Relaxed structures from a DFT study of interstitial H near the interface of Hf0.5Zr0.5O2/SiO2 on Si(001)

They can include metastable forms and reference structures, such as a clean host or a free molecule. Learned potentials proposed many of the starting structures, and made any amorphous part.

A periodic cell (H9Hf34O260Si244Zr32, charge -1), relaxed in HSE06:
579
Lattice="10.8885 10.8885 0 -10.8885 10.8885 0 1.0861 -0.355 38.0228" pbc="T T T"
O -2.567 8.121 0.228
O -8.034 13.625 0.201
O 2.858 13.626 0.177
O -2.562 19.015 0.243
Si -1.432 9.282 0.267
Si 4.036 14.749 0.294
Si -6.859 14.752 0.318
Si -1.414 20.163 0.282
Si 2.005 7.072 0.389
Si -6.778 9.412 0.448
Si 4.114 9.404 0.447
Si 1.6 12.624 0.426
Si 2.019 17.954 0.372
Si 1.592 1.743 0.459
Si -3.692 6.985 0.499
Si -3.677 17.87 0.514
Si -1.707 3.582 0.639
Si -3.385 12.696 0.588
Si 7.509 12.691 0.593
Si -1.71 14.471 0.631
Si 0.241 8.166 1.554
Si -8.059 10.955 1.648
Si 2.833 10.956 1.636
Si 0.254 19.039 1.557
Si 3.021 5.477 1.736
Si -2.409 10.916 1.726
Si 8.489 10.913 1.731
Si -5.215 13.681 1.681
Si 5.674 13.68 1.672
Si 3.03 16.36 1.723
Si -2.583 5.398 1.808
Si -5.252 8.205 1.761
Si 5.641 8.201 1.763
Si -2.574 16.282 1.82
Si 0.098 2.777 1.889
Si 0.104 13.657 1.863
Si -1.103 6.807 3.001
Si -9.358 9.538 3.013
Si 1.528 9.546 3.007
Si -6.615 12.279 2.999
Si 4.274 12.279 2.991
Si -1.094 17.69 3.008
Si 1.56 4.174 3.09
Si -6.547 6.81 3.135
Si 4.342 6.812 3.139
Si -3.854 9.582 3.06
Si 7.039 9.58 3.06
Si 1.562 15.056 3.072
Si -1.107 1.3 3.213
Si -3.964 4.119 3.168
Si -1.104 12.19 3.2
Si -3.961 15.006 3.174
Si -2.543 2.719 4.449
Si -7.975 8.197 4.397
Si -2.482 8.175 4.379
Si 2.911 8.203 4.394
Si -5.257 10.925 4.397
Si 5.632 10.924 4.393
Si -7.96 13.64 4.394
Si -2.537 13.604 4.446
Si 2.929 13.639 4.385
Si 0.217 16.382 4.449
Si -2.479 19.06 4.38
Si -5.247 5.477 4.545
Si 0.208 5.505 4.452
Si 5.643 5.477 4.547
Si -10.631 10.841 4.508
Si 0.257 10.846 4.503
Si -1.158 4.102 5.78
Si 4.253 4.092 5.815
Si -3.831 6.844 5.81
Si 7.059 6.844 5.811
Si 1.567 6.858 5.788
Si -1.15 9.507 5.802
Si -6.602 9.551 5.77
Si 4.285 9.553 5.767
Si -9.282 12.267 5.796
Si -3.904 12.261 5.789
Si 1.606 12.27 5.793
Si 6.979 12.261 5.789
Si -1.154 14.987 5.78
Si 4.251 14.978 5.809
Si 1.569 17.739 5.788
Si -1.151 20.391 5.806
Si 0.211 2.736 7.136
Si 2.909 5.484 7.141
Si -5.227 8.198 7.144
Si 5.661 8.2 7.142
Si -2.523 10.895 7.12
Si 8.361 10.893 7.119
Si -5.249 13.626 7.148
Si 0.214 13.624 7.138
Si 5.633 13.625 7.146
Si 2.91 16.367 7.143
Si -2.498 5.457 7.17
Si 0.207 8.17 7.173
Si -7.936 10.913 7.167
Si 2.951 10.915 7.165
Si -2.495 16.344 7.17
Si 0.207 19.051 7.172
Si -1.174 1.369 8.477
Si -3.893 4.089 8.5
Si 1.56 4.124 8.491
Si -6.594 6.816 8.495
Si -1.144 6.816 8.539
Si 4.295 6.819 8.496
Si -9.317 9.534 8.502
Si 1.572 9.54 8.505
Si -3.858 9.554 8.504
Si 7.026 9.554 8.506
Si -6.573 12.274 8.529
Si -1.171 12.259 8.482
Si 4.312 12.274 8.53
Si -3.887 14.979 8.505
Si 1.56 15.009 8.496
Si -1.145 17.7 8.543
Si 2.953 2.794 9.836
Si 0.168 10.877 9.835
Si 11.055 10.873 9.828
Si 2.951 13.678 9.843
Si 0.209 5.45 9.886
Si -5.243 5.451 9.865
Si 5.649 5.455 9.866
Si -7.937 8.186 9.863
Si -2.521 8.184 9.881
Si 2.953 8.19 9.863
Si 8.364 8.183 9.881
Si -5.191 10.918 9.872
Si 5.691 10.917 9.875
Si -2.538 13.605 9.862
Si 8.343 13.601 9.855
Si 0.21 16.335 9.892
Si 1.561 1.386 11.065
Si 1.56 12.275 11.081
Si -1.208 4.092 11.189
Si -3.9 6.821 11.218
Si 1.584 6.828 11.218
Si 6.988 6.824 11.226
Si -6.528 9.536 11.197
Si 4.356 9.539 11.206
Si -1.201 14.981 11.206
Si 1.585 17.713 11.222
Si 4.315 4.113 11.272
Si -1.183 9.545 11.268
Si 9.703 9.543 11.265
Si -3.861 12.253 11.29
Si 7.024 12.251 11.29
Si 4.314 14.998 11.274
Si 0.166 2.658 12.418
Si -7.915 10.983 12.387
Si 2.965 10.979 12.407
Si 0.174 13.548 12.444
Si -2.552 5.467 12.571
Si 2.964 5.524 12.605
Si -5.204 8.181 12.634
Si 0.218 8.178 12.579
Si 5.683 8.185 12.643
Si -2.549 16.362 12.582
Si 2.964 16.407 12.61
Si 0.216 19.066 12.577
Si -2.559 10.855 12.701
Si 8.327 10.851 12.699
Si -5.213 13.625 12.658
Si 5.674 13.622 12.661
Si 1.52 4.048 13.687
Si -9.214 9.612 13.719
Si 1.666 9.607 13.746
Si 1.532 14.937 13.718
Si -1.163 6.821 13.927
Si -6.613 12.208 13.923
Si -1.105 12.214 13.933
Si 4.276 12.208 13.932
Si 9.785 12.216 13.916
Si -1.157 17.716 13.943
Si -6.628 6.916 14.048
Si -3.878 15.017 14.024
Si 7.014 15.015 14.022
Si 4.25 6.925 14.056
Si -3.886 9.482 14.152
Si 7.007 9.482 14.163
Si 2.611 2.529 15.047
Si 0.565 0.188 15.136
Si 0.041 5.182 15.056
Si 2.62 13.41 15.078
Si 0.042 16.073 15.074
Si -2.166 2.967 15.185
Si -7.609 8.772 15.192
Si 3.279 8.784 15.221
Si -5.797 10.405 15.224
Si 5.097 10.409 15.232
Si 0.559 11.073 15.166
Si -2.17 13.86 15.191
Si -5.03 5.76 15.326
Si 5.853 5.768 15.32
Si -2.649 7.849 15.469
Si 8.244 7.849 15.492
O 1.56 1.4 15.588
O 1.558 12.285 15.595
O -1.049 4.084 15.653
O -1.056 14.978 15.661
O -3.828 6.769 15.768
O 7.061 6.768 15.762
H 0.833 5.806 16.137
H 0.82 16.693 16.168
O 3.031 3.377 16.365
O 3.04 14.204 16.426
O -2.729 13.094 16.517
O 8.164 13.087 16.51
O 0.307 21.117 16.516
O 0.324 10.256 16.568
H -5.523 10.829 16.626
H 5.373 10.837 16.633
O 2.479 19.516 16.643
O 5.134 5.399 16.73
O 2.501 8.669 16.689
O 5.145 16.26 16.732
O -1.973 8.11 16.947
O -1.995 18.977 16.988
Si 1.296 9.374 17.544
Si 1.282 20.237 17.49
Si 2.572 3.414 17.916
O -4.418 14.432 17.927
O 6.458 14.387 17.937
O -0.856 5.935 17.977
Si -3.029 13.606 18.025
Si 7.867 13.594 18.02
Si 2.577 14.27 17.976
O -0.857 16.814 18.025
O 1.06 4.02 18.054
Si 5.314 4.648 18.141
O 1.062 14.884 18.088
Si 5.317 15.512 18.148
Si -1.096 7.522 18.195
O 0.345 8.254 18.211
Si -1.096 18.403 18.229
O 0.343 19.136 18.2
O -1.668 3.498 18.469
O -8.261 12.8 18.47
O -1.666 14.372 18.491
O 3.817 4.207 18.614
Si -0.396 4.518 18.634
O -8.916 10.267 18.618
O 2.644 12.795 18.601
O 3.821 15.093 18.638
O 1.973 10.268 18.704
Si -0.392 15.39 18.666
O -3.413 12.384 18.975
O 7.531 12.364 18.982
O -4.943 5.548 19.313
O 5.927 5.578 19.312
Si -8.834 11.659 19.436
O -1.861 7.757 19.625
Si 2.063 11.645 19.562
O -1.819 18.668 19.68
O 0.556 1.249 19.85
O 0.561 12.13 19.947
O -4.228 10.075 19.972
O 6.681 10.075 20.003
O -0.178 4.743 20.204
O -0.175 15.612 20.238
Si -3.359 11.424 20.266
Si 7.565 11.422 20.285
O -1.766 11.127 20.458
O 9.154 11.106 20.498
O -7.919 11.503 20.744
Si -4.506 5.184 20.836
Si -4.508 16.098 20.829
O 2.94 11.469 20.896
Si -0.459 1.009 21.064
O -3.067 4.512 21.089
Si -0.518 11.897 21.102
O -3.063 15.448 21.088
Si -1.672 7.988 21.229
Hf -4.886 8.794 21.312
Hf 6.002 8.808 21.34
Si -1.677 18.888 21.29
O -4.489 6.654 21.523
O 6.365 6.674 21.534
O -5.593 15.053 21.46
O 5.277 15.055 21.476
O -0.478 8.923 21.591
O -3.815 12.098 21.649
O 3.29 5.785 21.707
O -6.734 8.19 21.741
O 7.095 12.102 21.659
O 3.213 16.614 21.695
O -0.533 19.851 21.731
Zr -1.173 4.454 21.828
O -0.824 2.391 21.893
O 4.157 8.253 21.934
O -0.876 13.285 21.927
Zr -1.177 15.341 21.858
O -3.007 8.567 22.037
O 2.854 3.179 22.122
O -1.551 6.573 22.066
O 7.854 8.57 22.074
O -1.562 17.47 22.116
Si 3.904 4.381 22.215
O 1.568 7.678 22.219
O 2.858 14.019 22.212
Si 3.883 15.248 22.238
O 1.597 18.633 22.175
O 0.276 0.298 22.325
Si 3.042 7.198 22.436
O 0.103 11.148 22.397
Si 3.056 18.075 22.359
O -5.473 10.244 22.574
O 5.433 10.267 22.621
Hf -7.747 11.968 22.642
Hf 3.147 11.926 22.817
O 0.404 4.767 23.152
Zr 0.697 9.221 23.167
O 0.386 15.665 23.181
Zr 0.769 20.138 23.185
O -8.203 10.046 23.316
O 2.59 9.964 23.322
Zr -3.287 6.648 23.367
Zr -3.308 17.523 23.394
Hf -4.322 11.726 23.54
Hf 6.602 11.749 23.557
O -6.062 12.749 23.559
O 4.904 12.818 23.591
O 1.67 1.824 23.753
O 1.577 12.69 23.755
O 3.861 4.575 23.873
O -2.014 4.86 23.948
O -4.404 5.026 23.874
O 3.85 15.469 23.893
O -4.425 15.898 23.885
Hf -0.393 1.56 23.961
Hf -0.468 12.421 24.011
O 8.455 12.846 24.034
O -2.041 15.754 23.987
O 3.402 18.083 24.006
O 3.374 7.205 24.099
O -4.989 7.614 24.076
O 5.885 7.609 24.113
O -2.498 12.864 24.052
Hf 1.865 3.836 24.198
Zr -6.414 9.23 24.212
Zr 4.457 9.207 24.191
Hf 1.841 14.701 24.221
Zr -0.421 6.017 24.735
O 0.599 7.845 24.726
O 0.6 18.731 24.727
O -2.1 7.424 24.801
O -4.495 10.106 24.832
O -0.286 10.618 24.814
O 10.725 10.659 24.782
Zr -0.459 16.913 24.768
O -2.151 18.329 24.84
O 6.281 10.163 24.93
Hf 5.039 16.823 25.018
Hf 5.038 5.918 25.058
O 3.738 11.216 25.107
Zr -3.397 14.491 25.088
Zr 7.533 14.503 25.063
O 0.146 3.042 25.29
O -6.921 11.087 25.321
O 0.112 13.937 25.314
O 1.431 5.498 25.433
O 6.595 12.584 25.544
O 1.379 16.345 25.476
O -4.364 12.537 25.56
Zr -6.405 13.098 25.785
Zr 4.553 13.116 25.753
O 2.681 3.062 25.939
O 2.705 13.886 25.94
O -7.281 8.675 25.985
O -5.316 14.899 26.005
O 5.609 14.922 25.979
Hf 2.157 7.324 26.087
O 3.705 8.785 26.086
Hf 2.128 18.173 26.099
O -4.158 6.31 26.376
O 6.715 6.287 26.385
O 3.751 16.896 26.546
O -0.995 5.961 26.634
O 3.77 6.057 26.586
O -2.325 9.688 26.645
O 8.74 9.749 26.565
O -1.066 16.889 26.658
Hf -2.457 7.505 26.836
Zr 6.973 10.642 26.766
Zr -4.125 10.658 26.752
Hf 8.357 7.578 26.857
O 1.285 9.137 26.942
Hf -0.396 10.405 26.86
Hf 10.682 10.464 26.85
O 1.443 11.66 26.921
O 1.604 0.753 26.99
O -2.879 3.75 26.953
Zr 3.027 10.504 26.96
O -2.914 14.639 26.974
O 1.346 19.99 27.021
O -0.877 1.465 27.136
Zr -7.654 10.36 27.115
O -0.974 12.325 27.116
Hf 0.999 2.674 27.22
Hf 0.925 13.598 27.23
O 4.67 11.869 27.402
O -6.349 12.172 27.548
O 6.605 8.856 27.629
O -5.609 9.647 27.615
Zr -4.346 4.976 27.954
H -3.763 8.383 27.951
Zr -4.377 15.855 27.983
O 1.884 6.867 28.105
O -0.839 7.898 28.087
O 1.91 17.735 28.136
O -0.888 18.778 28.137
O -3.667 12.036 28.205
O 7.287 12.043 28.203
O -0.457 3.898 28.27
O -0.515 14.785 28.267
O 2.251 3.791 28.407
Hf -2.051 13.364 28.445
Hf 8.908 13.403 28.443
O 2.251 14.659 28.388
O 4.936 14.633 28.538
O 4.906 3.88 28.649
Zr 3.418 5.488 28.601
O -2.741 6.073 28.601
Zr 3.408 16.361 28.563
O -2.826 17.065 28.621
Hf -0.813 5.839 28.817
Hf -0.895 16.737 28.838
O -5.664 6.511 28.857
O 5.226 6.523 28.91
O 2.807 9.723 28.947
O -0.269 10.323 28.943
O 10.645 10.324 28.935
Zr 0.872 8.526 29.058
O -8.088 9.725 29.103
Zr 0.846 19.399 29.1
Zr 5.615 12.797 29.238
Hf -5.203 8.502 29.316
Zr -5.319 12.796 29.307
O 0.925 12.754 29.433
O 0.911 1.879 29.488
Hf 5.804 8.414 29.461
O -3.596 14.349 29.486
O 7.307 14.339 29.463
O 5.415 10.528 29.707
O -5.438 10.731 29.972
O 3.75 12.426 29.97
O -7.193 12.497 30.07
O 0.224 6.955 30.217
O 0.203 17.803 30.23
Hf 2.32 3.03 30.303
O -1.641 12.755 30.332
O 9.239 12.75 30.335
Hf 2.359 13.865 30.279
O -3.596 8.38 30.375
O 2.924 15.987 30.445
O 2.845 5.165 30.468
O 7.4 8.25 30.47
Hf 3.615 10.403 30.596
Hf -7.243 10.48 30.713
Zr -0.012 11.387 30.653
Zr 10.884 11.373 30.675
O -1.316 4.656 30.835
O -1.332 15.551 30.845
O 4.454 8.54 30.995
O -6.413 8.557 30.98
O 0.929 9.39 30.971
O 0.824 20.248 31.009
O 5.852 13.411 31.323
O -5.051 13.477 31.382
Zr 7.925 14.138 31.462
Zr -2.983 14.16 31.487
O 1.976 11.775 31.682
O 1.068 14.594 31.731
O 1.931 0.838 31.758
O 1.052 3.726 31.795
Si -3.211 8.482 31.925
Si 7.726 8.445 32.035
Si -0.316 4.534 32.083
Si -0.295 15.396 32.061
O 3.486 3.448 32.176
O -3.785 4.95 32.159
O -1.738 7.925 32.161
Hf 0.244 7.903 32.206
O 3.512 14.282 32.153
O -3.784 15.869 32.198
Hf 0.271 18.748 32.248
O 2.424 18.12 32.321
O -1.713 18.757 32.313
O 2.4 7.261 32.359
O -3.434 9.998 32.425
O 7.487 9.993 32.41
O -1.006 11.015 32.373
O 9.891 11.052 32.405
Zr 2.533 16.093 32.543
Zr 2.495 5.234 32.568
Si -6.087 13.546 32.626
Si 4.842 13.508 32.596
O 0.314 5.865 32.729
O -3.058 12.636 32.729
O 7.81 12.635 32.737
O 0.358 16.705 32.731
O -4.36 7.62 32.789
O -7.642 9.869 32.844
O 3.221 9.876 32.784
O 6.526 7.641 32.865
Hf -6.782 7.975 32.99
Hf 4.068 7.995 33.037
Si -2.477 11.166 33.019
Si 8.416 11.178 33.03
O 4.274 12.033 32.989
O -6.666 12.066 33.008
O 4.767 16.863 33.025
O 4.757 6.004 33.064
Si -8.157 11.379 33.141
Si 2.761 11.398 33.074
O -1.109 3.629 33.205
Si -4.475 5.983 33.153
Si 6.401 5.994 33.203
O -1.082 14.493 33.188
O 5.437 14.22 33.941
O 0.267 8.746 34.012
O -5.483 14.245 33.973
O 0.315 19.625 34.034
O 1.936 11.705 34.395
O 1.92 0.789 34.468
O 2.435 5.274 34.528
O 2.471 16.139 34.503
O -3.679 5.885 34.579
O -2.623 10.998 34.646
O -3.68 16.778 34.62
O 8.257 10.989 34.653
Si -0.884 14.349 34.838
Si -0.897 3.468 34.852
O 3.434 7.685 34.916
O 3.468 18.547 34.879
O 0.626 2.911 35.214
O 0.637 13.794 35.205
O -1.623 7.487 35.348
O -1.257 4.933 35.422
Si -0.138 8.178 35.45
O -2.077 13.424 35.374
O 3.495 13.445 35.443
O 8.807 13.418 35.383
O -1.24 15.818 35.399
O -1.591 18.368 35.372
O 3.481 2.556 35.474
Si 2.459 6.533 35.537
Si 1.97 12.857 35.54
Si -5.783 13.711 35.49
Si 5.118 13.707 35.465
Si 2.499 17.401 35.512
Si -0.1 19.048 35.467
Si 1.953 1.975 35.577
Si -2.403 6.089 35.567
O -4.68 12.501 35.627
O 6.208 12.49 35.628
Si -2.381 16.973 35.581
Si -3.07 12.168 35.658
Si 7.817 12.161 35.667
O 0.955 7.057 35.84
O 0.992 17.917 35.833
O -0.103 9.258 36.7
O -5.457 14.707 36.743
O 5.441 14.706 36.719
O -0.063 20.126 36.717
O 1.863 1.287 37.043
O 2.879 5.95 37
O 1.889 12.152 37
O 2.921 16.827 36.981
O -3.04 6.039 37.064
O -3.006 16.908 37.081
O -2.74 11.709 37.165
O 8.151 11.7 37.171
H -0.13 3.65 37.337
H -5.043 9.635 37.265
H 5.847 9.62 37.26
H -0.145 14.548 37.328
O -6.779 7.931 38.001
O 4.112 7.922 38.008
